Relaxed crystal structures

Zr4AsTe5 (C2/m), relaxed in r2SCAN+rVV10:
{"group": "C2/m", "cell": {"a": 17.532, "b": 3.929, "c": 8.088, "beta": 102.14}, "sites": [["Zr", "4i", 0.1544, 0, 0.0733], ["Zr", "4i", 0.4998, 0, 0.2256], ["As", "2a", 0, 0, 0], ["Te", "2c", 0, 0, 0.5], ["Te", "4i", 0.329, 0, 0.1854], ["Te", "4i", 0.3334, 0, 0.6611]]}

NdAsTe (Pnma), relaxed in r2SCANh:
{"group": "Pnma", "cell": {"a": 7.774, "b": 4.127, "c": 10.226}, "sites": [["Nd", "4c", 0.2272, 0.25, 0.1584], ["As", "4c", 0.0905, 0.25, 0.4617], ["Te", "4c", 0.089, 0.25, 0.8516]]}

Cu3AsTe4 (Cm), relaxed in r2SCAN+rVV10:
{"group": "Cm", "cell": {"a": 8.438, "b": 8.442, "c": 7.12, "beta": 124.75}, "sites": [["Cu", "2a", 0, 0, 0], ["Cu", "4b", 0.0232, 0.2624, 0.5241], ["As", "2a", 0.6659, 0, 0.722], ["Te", "2a", 0.1032, 0, 0.7309], ["Te", "2a", 0.5438, 0, 0.9855], ["Te", "4b", 0.1594, 0.2231, 0.2885]]}

Sc3AsTe3 (I4132), relaxed in r2SCAN+rVV10:
{"group": "I4_132", "cell": {"a": 11.399}, "sites": [["As", "8a", 0.125, 0.125, 0.125], ["Sc", "24g", 0.125, 0.1184, 0.3684], ["Te", "24h", 0.125, 0.3772, 0.8728]]}

BaZrTe3 (Pnma), relaxed in r2SCAN+rVV10:
{"group": "Pnma", "cell": {"a": 9.717, "b": 4.301, "c": 16.042}, "sites": [["Ba", "4c", 0.0661, 0.25, 0.1742], ["Zr", "4c", 0.3377, 0.25, 0.9422], ["Te", "4c", 0.2121, 0.25, 0.7841], ["Te", "4c", 0.3368, 0.25, 0.5062], ["Te", "4c", 0.4719, 0.25, 0.1081]]}

InAsTe3 (P21/c), relaxed in r2SCAN+rVV10:
{"group": "P2_1/c", "cell": {"a": 4.302, "b": 13.321, "c": 12.691, "beta": 101.73}, "sites": [["In", "4e", 0.2809, 0.7499, 0.8484], ["As", "4e", 0.5101, 1.026, 0.7446], ["Te", "4e", 0.844, 0.6354, 0.9381], ["Te", "4e", 0.1736, 0.9519, 0.8782], ["Te", "4e", 0.3289, 0.6895, 0.6433]]}

SrZrTe3 (Pnma), relaxed in r2SCAN+rVV10:
{"group": "Pnma", "cell": {"a": 9.7, "b": 4.219, "c": 15.597}, "sites": [["Sr", "4c", 0.0542, 0.25, 0.1772], ["Zr", "4c", 0.3321, 0.25, 0.9451], ["Te", "4c", 0.213, 0.25, 0.7796], ["Te", "4c", 0.3431, 0.25, 0.5143], ["Te", "4c", 0.4795, 0.25, 0.1094]]}
